Relaxed structures from a DFT study of SiH2I2 adsorbed on fluorinated monoclinic ZrO2(-111), with 18.0 F per nm²

They can include metastable forms and reference structures, such as a clean host or a free molecule. Learned potentials proposed many of the starting structures, and made any amorphous part.

A slab (F48H2I2O48SiZr36), relaxed in r2SCAN+rVV10 with the first 48 atoms held:
137
Lattice="11.9703 0 0 -4.9808 11.1149 0 0 0 32" pbc="T T F"
F 9.416 1.998 5.005
F 3.769 5.708 5.004
F -1.879 9.416 5
F 6.556 1.361 5.582
F 0.907 5.067 5.582
F 7.224 8.771 5.582
F 2.499 2.95 5.812
F 8.819 6.657 5.812
F 3.168 10.36 5.813
F -0.054 2.424 5.918
F 6.268 6.127 5.92
F 0.618 9.832 5.919
F 1.662 0.015 6.116
F 7.983 3.722 6.116
F 2.332 7.427 6.116
F 10.669 0.321 6.457
F 5.018 4.027 6.457
F -0.633 7.733 6.457
Zr 9.733 2.516 6.792
Zr 4.082 6.221 6.792
Zr -1.568 9.925 6.79
O 4.276 0.652 6.855
O -1.375 4.358 6.854
O 4.945 8.062 6.856
Zr 6.382 0.217 7.083
Zr 0.731 3.923 7.081
Zr 7.05 7.628 7.082
Zr 3.832 2.529 7.253
Zr -1.818 6.235 7.253
Zr 4.502 9.94 7.253
F 8.421 0.907 7.529
F 2.77 4.612 7.528
F -2.88 8.319 7.529
Zr 0.495 0.382 7.725
Zr 6.815 4.087 7.724
Zr 1.165 7.793 7.724
F 1.828 2.098 7.913
F 8.149 5.802 7.914
F 2.499 9.507 7.915
O 5.924 2.207 7.965
O 0.273 5.912 7.965
O 6.593 9.617 7.966
O -0.662 2.122 8.224
O 5.658 5.827 8.225
O 0.008 9.533 8.225
O 8.57 3.279 8.473
O 2.92 6.984 8.473
O -2.73 10.69 8.473
O 3.851 2.963 9.198
O -1.798 6.671 9.197
O 4.522 10.374 9.203
O 6.66 0.243 9.519
O 1.005 3.946 9.512
O 7.324 7.654 9.513
O 0.223 0.289 9.841
O 6.544 3.991 9.84
O 0.893 7.698 9.839
Zr 5.557 2.02 10.127
Zr -0.093 5.725 10.126
Zr 6.227 9.43 10.131
O 4.252 0.463 10.31
Zr -0.284 2.363 10.338
O -1.401 4.167 10.305
Zr 6.034 6.067 10.335
O 4.921 7.872 10.315
Zr 0.387 9.773 10.338
Zr 8.609 3.542 10.542
Zr 2.955 7.244 10.544
Zr -2.694 10.951 10.544
O 9.721 1.736 10.566
O 4.068 5.441 10.559
O -1.579 9.148 10.564
Zr 2.769 3.883 10.749
Zr -2.879 7.589 10.747
Zr 8.424 0.174 10.757
O 1.779 1.908 11.034
O 8.096 5.615 11.027
O 2.45 9.313 11.034
O 7.323 1.958 11.38
O 1.668 5.662 11.369
O -3.979 9.369 11.368
O 4.478 2.94 11.68
O -1.175 6.636 11.681
O 5.145 10.338 11.698
O -0.248 2.638 12.404
O 6.057 6.312 12.403
O 0.418 10.034 12.402
O 2.664 0.086 12.66
O 8.985 3.802 12.655
O 3.33 7.483 12.66
O 2.401 3.694 12.902
O -3.251 7.396 12.894
O 3.067 11.09 12.902
F 0.176 0.111 12.952
F 6.502 3.8 12.976
F 0.845 7.506 12.97
Zr 1.509 1.821 13.145
Zr 7.827 5.529 13.139
Zr 2.179 9.223 13.146
F 5.54 1.283 13.345
F 6.226 8.668 13.346
F -0.102 4.986 13.36
Zr 4.493 3.363 13.628
Zr -1.16 7.064 13.628
Zr 5.173 10.767 13.645
Zr 7.599 1.968 13.764
Zr 1.945 5.678 13.793
Zr -3.698 9.381 13.794
O 9.7 1.54 13.949
O 4.05 5.243 14.021
O -1.589 8.948 13.997
Zr -1.418 3.384 14.1
Zr 4.905 7.086 14.104
Zr -0.741 10.794 14.104
F 3.292 1.88 14.434
F -2.361 5.578 14.433
F 3.975 9.271 14.426
F 0.999 9.58 14.749
F 0.326 2.152 14.758
F 6.665 5.882 14.757
F 8.413 3.419 14.977
F 2.743 7.157 14.975
F 6.593 10.307 15.027
F -2.872 10.854 14.982
F 5.827 2.944 15.07
F 0.183 6.65 15.07
F 7.38 0.803 15.25
F 1.772 4.521 15.288
F 8.137 8.204 15.28
F 4.585 0.212 15.886
F -1.067 3.916 15.877
F 5.237 7.603 15.889
I 9.936 0.615 17.517
H 6.733 1.07 17.806
I 2.077 8.964 18.01
Si 7.702 0.153 18.431
H 7.809 0.355 19.889

A slab (F48H2I2O48SiZr36), relaxed in r2SCAN+rVV10 with the first 48 atoms held:
137
Lattice="11.9703 0 0 -4.9808 11.1149 0 0 0 32" pbc="T T F"
F 9.416 1.998 5.005
F 3.769 5.708 5.004
F -1.879 9.416 5
F 6.556 1.361 5.582
F 0.907 5.067 5.582
F 7.224 8.771 5.582
F 2.499 2.95 5.812
F 8.819 6.657 5.812
F 3.168 10.36 5.813
F -0.054 2.424 5.918
F 6.268 6.127 5.92
F 0.618 9.832 5.919
F 1.662 0.015 6.116
F 7.983 3.722 6.116
F 2.332 7.427 6.116
F 10.669 0.321 6.457
F 5.018 4.027 6.457
F -0.633 7.733 6.457
Zr 9.733 2.516 6.792
Zr 4.082 6.221 6.792
Zr -1.568 9.925 6.79
O 4.276 0.652 6.855
O -1.375 4.358 6.854
O 4.945 8.062 6.856
Zr 6.382 0.217 7.083
Zr 0.731 3.923 7.081
Zr 7.05 7.628 7.082
Zr 3.832 2.529 7.253
Zr -1.818 6.235 7.253
Zr 4.502 9.94 7.253
F 8.421 0.907 7.529
F 2.77 4.612 7.528
F -2.88 8.319 7.529
Zr 0.495 0.382 7.725
Zr 6.815 4.087 7.724
Zr 1.165 7.793 7.724
F 1.828 2.098 7.913
F 8.149 5.802 7.914
F 2.499 9.507 7.915
O 5.924 2.207 7.965
O 0.273 5.912 7.965
O 6.593 9.617 7.966
O -0.662 2.122 8.224
O 5.658 5.827 8.225
O 0.008 9.533 8.225
O 8.57 3.279 8.473
O 2.92 6.984 8.473
O -2.73 10.69 8.473
O 3.851 2.962 9.198
O -1.798 6.672 9.196
O 4.522 10.373 9.205
O 6.661 0.244 9.523
O 1.004 3.945 9.511
O 7.323 7.655 9.514
O 0.223 0.289 9.841
O 6.544 3.99 9.84
O 0.893 7.699 9.838
Zr 5.555 2.021 10.128
Zr -0.092 5.725 10.124
Zr 6.225 9.431 10.135
O 4.252 0.463 10.311
Zr -0.285 2.362 10.338
O -1.402 4.167 10.303
Zr 6.034 6.068 10.334
O 4.921 7.872 10.315
Zr 0.388 9.774 10.339
Zr 8.61 3.543 10.539
Zr 2.954 7.244 10.543
Zr -2.694 10.952 10.544
O 9.72 1.736 10.566
O 4.068 5.441 10.557
O -1.577 9.148 10.567
Zr 2.769 3.884 10.748
Zr -2.878 7.589 10.745
Zr 8.427 0.17 10.762
O 1.779 1.908 11.033
O 8.096 5.615 11.025
O 2.45 9.312 11.036
O 7.324 1.957 11.385
O 1.666 5.662 11.366
O -3.976 9.37 11.368
O 4.476 2.944 11.678
O -1.175 6.633 11.679
O 5.145 10.336 11.709
O -0.247 2.644 12.401
O 6.057 6.313 12.401
O 0.424 10.04 12.406
O 2.662 0.085 12.662
O 8.978 3.797 12.655
O 3.326 7.476 12.657
F 0.176 0.117 12.946
O 2.399 3.698 12.9
O -3.248 7.395 12.89
O 3.069 11.088 12.907
F 6.498 3.804 12.972
F 0.842 7.509 12.967
Zr 1.508 1.826 13.142
Zr 7.826 5.531 13.137
Zr 2.18 9.22 13.147
F 5.534 1.294 13.34
F -0.103 4.986 13.361
F 6.236 8.666 13.351
Zr 4.488 3.368 13.63
Zr -1.161 7.061 13.626
Zr 7.603 1.978 13.734
Zr 5.181 10.769 13.662
Zr 1.944 5.684 13.797
Zr -3.686 9.383 13.787
O 9.7 1.543 13.938
O 4.045 5.249 14.025
O -1.575 8.949 13.983
Zr -1.418 3.385 14.103
Zr 4.907 7.088 14.1
Zr -0.736 10.799 14.103
F 3.288 1.881 14.432
F -2.361 5.572 14.431
F 3.983 9.255 14.411
F 0.324 2.152 14.755
F 6.667 5.886 14.755
F 1.012 9.578 14.762
F 8.409 3.413 14.973
F 2.734 7.171 14.974
F 6.636 10.303 15.018
F -2.846 10.842 14.988
F 5.811 2.964 15.072
F 0.183 6.648 15.067
F 7.345 0.825 15.23
F 1.77 4.521 15.287
F 8.163 8.199 15.272
F 4.595 0.22 15.886
F -1.079 3.901 15.885
F 5.236 7.601 15.888
I 9.786 0.192 17.368
H 1.724 10.351 17.418
H 6.917 1.678 17.747
Si 7.425 0.337 18.078
I 7.303 0.027 20.488

A slab (F48H2I2O48SiZr36), relaxed in r2SCAN+rVV10 with the first 48 atoms held:
137
Lattice="11.9703 0 0 -4.9808 11.1149 0 0 0 32" pbc="T T F"
F 9.416 1.998 5.005
F 3.769 5.708 5.004
F -1.879 9.416 5
F 6.556 1.361 5.582
F 0.907 5.067 5.582
F 7.224 8.771 5.582
F 2.499 2.95 5.812
F 8.819 6.657 5.812
F 3.168 10.36 5.813
F -0.054 2.424 5.918
F 6.268 6.127 5.92
F 0.618 9.832 5.919
F 1.662 0.015 6.116
F 7.983 3.722 6.116
F 2.332 7.427 6.116
F 10.669 0.321 6.457
F 5.018 4.027 6.457
F -0.633 7.733 6.457
Zr 9.733 2.516 6.792
Zr 4.082 6.221 6.792
Zr -1.568 9.925 6.79
O 4.276 0.652 6.855
O -1.375 4.358 6.854
O 4.945 8.062 6.856
Zr 6.382 0.217 7.083
Zr 0.731 3.923 7.081
Zr 7.05 7.628 7.082
Zr 3.832 2.529 7.253
Zr -1.818 6.235 7.253
Zr 4.502 9.94 7.253
F 8.421 0.907 7.529
F 2.77 4.612 7.528
F -2.88 8.319 7.529
Zr 0.495 0.382 7.725
Zr 6.815 4.087 7.724
Zr 1.165 7.793 7.724
F 1.828 2.098 7.913
F 8.149 5.802 7.914
F 2.499 9.507 7.915
O 5.924 2.207 7.965
O 0.273 5.912 7.965
O 6.593 9.617 7.966
O -0.662 2.122 8.224
O 5.658 5.827 8.225
O 0.008 9.533 8.225
O 8.57 3.279 8.473
O 2.92 6.984 8.473
O -2.73 10.69 8.473
O 3.851 2.962 9.199
O -1.798 6.672 9.197
O 4.521 10.374 9.203
O 6.659 0.242 9.52
O 1.005 3.946 9.511
O 7.323 7.654 9.512
O 0.223 0.289 9.841
O 6.543 3.991 9.84
O 0.893 7.699 9.839
Zr 5.557 2.02 10.128
Zr -0.093 5.725 10.125
Zr 6.226 9.43 10.13
O 4.253 0.462 10.312
Zr -0.285 2.363 10.337
O -1.4 4.167 10.302
Zr 6.034 6.067 10.335
O 4.921 7.872 10.318
Zr 0.387 9.772 10.339
Zr 8.608 3.542 10.543
Zr 2.955 7.244 10.543
Zr -2.693 10.951 10.544
O 9.721 1.736 10.566
O 4.067 5.441 10.557
O -1.579 9.147 10.565
Zr 2.768 3.883 10.748
Zr -2.88 7.588 10.746
Zr 8.422 0.176 10.759
O 1.779 1.909 11.034
O 8.093 5.616 11.027
O 2.451 9.312 11.037
O 7.323 1.957 11.379
O 1.667 5.663 11.367
O -3.979 9.368 11.368
O 4.478 2.942 11.681
O -1.174 6.636 11.68
O 5.144 10.342 11.698
O -0.249 2.637 12.403
O 6.054 6.302 12.405
O 0.42 10.028 12.406
O 8.992 3.811 12.65
O 2.666 0.088 12.656
O 3.332 7.48 12.661
F 0.177 0.113 12.947
O 2.401 3.697 12.903
O -3.251 7.392 12.892
O 3.065 11.09 12.908
F 6.504 3.795 12.979
F 0.845 7.504 12.97
Zr 1.51 1.822 13.145
Zr 7.827 5.525 13.141
Zr 2.18 9.221 13.149
F 5.538 1.28 13.344
F 6.225 8.66 13.334
F -0.101 4.985 13.36
Zr 4.492 3.367 13.628
Zr -1.161 7.063 13.626
Zr 5.177 10.775 13.641
Zr 7.588 1.961 13.785
Zr 1.944 5.681 13.797
Zr -3.701 9.377 13.791
O 9.694 1.544 13.953
O 4.047 5.245 14.031
O -1.591 8.946 13.995
Zr -1.42 3.386 14.093
Zr 4.907 7.086 14.101
Zr -0.745 10.792 14.098
F 3.292 1.881 14.431
F -2.358 5.577 14.437
F 3.985 9.273 14.42
F 0.327 2.153 14.755
F 6.663 5.889 14.76
F 1.009 9.576 14.761
F 8.4 3.433 14.967
F 2.736 7.173 14.975
F 6.598 10.288 15.013
F -2.878 10.855 14.973
F 5.824 2.938 15.069
F 0.182 6.648 15.068
F 7.375 0.801 15.27
F 1.767 4.524 15.291
F 8.138 8.195 15.276
F 4.57 0.202 15.88
F -1.088 3.885 15.884
F 5.222 7.61 15.894
H 2.789 9.449 16.828
I 9.95 0.624 17.505
Si 3.201 10.13 18.069
I 6.265 0.13 19.049
H 3.774 9.188 19.047

A slab (F48H2I2O48SiZr36), relaxed in r2SCAN+rVV10 with the first 48 atoms held:
137
Lattice="11.9703 0 0 -4.9808 11.1149 0 0 0 32" pbc="T T F"
F 9.416 1.998 5.005
F 3.769 5.708 5.004
F -1.879 9.416 5
F 6.556 1.361 5.582
F 0.907 5.067 5.582
F 7.224 8.771 5.582
F 2.499 2.95 5.812
F 8.819 6.657 5.812
F 3.168 10.36 5.813
F -0.054 2.424 5.918
F 6.268 6.127 5.92
F 0.618 9.832 5.919
F 1.662 0.015 6.116
F 7.983 3.722 6.116
F 2.332 7.427 6.116
F 10.669 0.321 6.457
F 5.018 4.027 6.457
F -0.633 7.733 6.457
Zr 9.733 2.516 6.792
Zr 4.082 6.221 6.792
Zr -1.568 9.925 6.79
O 4.276 0.652 6.855
O -1.375 4.358 6.854
O 4.945 8.062 6.856
Zr 6.382 0.217 7.083
Zr 0.731 3.923 7.081
Zr 7.05 7.628 7.082
Zr 3.832 2.529 7.253
Zr -1.818 6.235 7.253
Zr 4.502 9.94 7.253
F 8.421 0.907 7.529
F 2.77 4.612 7.528
F -2.88 8.319 7.529
Zr 0.495 0.382 7.725
Zr 6.815 4.087 7.724
Zr 1.165 7.793 7.724
F 1.828 2.098 7.913
F 8.149 5.802 7.914
F 2.499 9.507 7.915
O 5.924 2.207 7.965
O 0.273 5.912 7.965
O 6.593 9.617 7.966
O -0.662 2.122 8.224
O 5.658 5.827 8.225
O 0.008 9.533 8.225
O 8.57 3.279 8.473
O 2.92 6.984 8.473
O -2.73 10.69 8.473
O 3.852 2.963 9.198
O -1.799 6.673 9.196
O 4.521 10.376 9.206
O 6.662 0.242 9.522
O 1.004 3.943 9.508
O 7.322 7.655 9.515
O 0.223 0.29 9.841
O 6.545 3.991 9.84
O 0.894 7.701 9.839
Zr 5.559 2.019 10.128
Zr -0.094 5.724 10.123
Zr 6.223 9.433 10.135
O 4.252 0.463 10.308
Zr -0.284 2.363 10.336
O -1.401 4.166 10.303
Zr 6.036 6.068 10.335
O 4.92 7.872 10.32
Zr 0.388 9.774 10.337
Zr 8.608 3.542 10.543
Zr 2.955 7.24 10.542
Zr -2.693 10.952 10.543
O 9.723 1.736 10.569
O 4.07 5.439 10.557
O -1.577 9.149 10.565
Zr 2.77 3.882 10.746
Zr -2.879 7.59 10.745
Zr 8.426 0.176 10.767
O 1.779 1.909 11.034
O 8.096 5.615 11.03
O 2.456 9.313 11.037
O 7.325 1.956 11.38
O 1.665 5.658 11.359
O -3.977 9.372 11.367
O 4.479 2.937 11.679
O -1.175 6.635 11.677
O 5.142 10.342 11.708
O -0.248 2.639 12.404
O 6.06 6.317 12.405
O 0.423 10.042 12.399
O 2.662 0.086 12.661
O 8.993 3.8 12.653
O 3.315 7.453 12.655
O 2.404 3.698 12.9
O -3.248 7.398 12.893
O 3.071 11.098 12.93
F 0.176 0.116 12.956
F 6.506 3.804 12.971
F 0.842 7.512 12.962
Zr 1.512 1.826 13.144
Zr 7.832 5.528 13.142
Zr 2.179 9.22 13.135
F 5.548 1.289 13.357
F -0.095 4.993 13.354
F 6.246 8.674 13.351
Zr 4.494 3.367 13.627
Zr -1.157 7.066 13.623
Zr 5.182 10.772 13.664
Zr 7.6 1.977 13.787
Zr 1.952 5.687 13.79
Zr -3.685 9.386 13.789
O 9.705 1.545 13.995
O 4.057 5.245 14.026
O -1.576 8.952 13.987
Zr -1.409 3.391 14.093
Zr 4.911 7.086 14.094
Zr -0.736 10.8 14.107
F 3.297 1.88 14.432
F -2.357 5.584 14.43
F 3.992 9.218 14.361
F 0.334 2.16 14.758
F 6.668 5.894 14.759
F 1.019 9.592 14.75
F 8.409 3.455 14.971
F 2.751 7.157 14.983
F 6.622 10.314 15.037
F -2.856 10.852 14.985
F 5.825 2.968 15.071
F 0.189 6.658 15.064
F 7.365 0.859 15.298
F 1.781 4.528 15.284
F 8.163 8.21 15.281
F 4.581 0.2 15.892
F -1.048 3.947 15.862
F 5.26 7.647 15.874
H 4.467 10.925 15.988
Si 4.494 10.716 17.461
H 5.73 10.012 17.84
I 2.55 9.392 18.013
I 9.453 1.841 18.376
